Relaxed structures from a DFT study of gaseous AlMe3(CO); name: carbonyltrimethylaluminium

They can include metastable forms and fragments. An ion may have rearranged or come apart. Learned potentials proposed many of the starting structures.

The neutral form of AlMe3(CO) (1 Al, 4 C, 9 H and 1 O atoms, singlet), relaxed in ωB97X-D3(BJ):
15
pbc="F F F"
Al 0.067 -0.157 0.037
C 1.26 -0.269 -1.524
H 1.816 -1.224 -1.5
H 0.718 -0.248 -2.485
H 2.018 0.532 -1.548
C -1.647 -1.123 -0.005
H -2.369 -0.756 0.744
H -1.478 -2.192 0.221
H -2.139 -1.088 -0.992
C 0.825 0.359 1.778
H 1.591 1.15 1.699
H 0.062 0.701 2.498
H 1.323 -0.512 2.241
C -0.808 1.909 -0.463
O -1.239 2.919 -0.701

The cation of AlMe3(CO) (1 Al, 4 C, 9 H and 1 O atoms, charge +1, doublet), relaxed in ωB97X-D3(BJ):
15
pbc="F F F"
Al 0.344 0.122 0.019
C 1.151 -0.333 -1.667
H 1.567 -1.353 -1.638
H 0.452 -0.276 -2.517
H 1.987 0.358 -1.871
C -1.553 -1.186 0.029
H -2.111 -0.695 0.835
H -1.03 -2.121 0.271
H -1.877 -1.042 -1.008
C 0.701 0.341 1.897
H 1.495 1.097 2.032
H -0.177 0.669 2.475
H 1.066 -0.601 2.338
C -0.753 2.028 -0.477
O -1.264 2.991 -0.719

The anion of AlMe3(CO) (1 Al, 4 C, 9 H and 1 O atoms, charge -1, doublet), relaxed in ωB97X-D3(BJ):
15
pbc="F F F"
Al 0.003 0.028 0.196
C -1.158 1.556 -0.384
H -0.81 2.519 0.034
H -2.21 1.422 -0.068
H -1.163 1.659 -1.487
C -0.67 -1.73 -0.509
H -1.718 -1.92 -0.211
H -0.068 -2.581 -0.138
H -0.633 -1.763 -1.616
C 1.939 0.313 -0.241
H 2.32 1.262 0.179
H 2.1 0.349 -1.336
H 2.579 -0.5 0.152
C -0.081 0.067 2.28
O -0.43 -0.681 3.148

The neutral form of AlMe2(CO) (1 Al, 3 C, 6 H and 1 O atoms, doublet), relaxed in ωB97X-D3(BJ):
11
pbc="F F F"
Al -0.132 -0.196 0.02
C -0.053 0.903 1.626
H -0.633 0.472 2.446
H 0.978 1.021 1.974
H -0.442 1.908 1.436
C 0.705 0.061 -1.719
H 0.377 0.997 -2.182
H 0.468 -0.752 -2.41
H 1.795 0.115 -1.63
C -1.206 -1.785 0.174
O -1.854 -2.745 0.264

The cation of AlMe2(CO) (1 Al, 3 C, 6 H and 1 O atoms, charge +1, singlet), relaxed in ωB97X-D3(BJ):
11
pbc="F F F"
Al 0.046 0.149 -0.026
C -0.209 0.978 1.675
H -1.261 0.943 1.978
H 0.372 0.47 2.452
H 0.101 2.025 1.652
C 0.586 0.107 -1.858
H 0.963 1.081 -2.179
H -0.251 -0.163 -2.51
H 1.378 -0.632 -2.018
C -0.683 -1.959 0.329
O -1.042 -2.998 0.504

The anion of AlMe2(CO) (1 Al, 3 C, 6 H and 1 O atoms, charge -1, singlet), relaxed in ωB97X-D3(BJ):
11
pbc="F F F"
Al 0.464 -0.649 0.131
C 0.253 0.746 1.578
H -0.05 0.304 2.535
H 1.203 1.265 1.753
H -0.491 1.508 1.31
C 0.418 0.206 -1.7
H -0.34 0.998 -1.766
H 0.21 -0.524 -2.492
H 1.388 0.662 -1.934
C -1.208 -1.768 0.23
O -1.846 -2.749 0.356
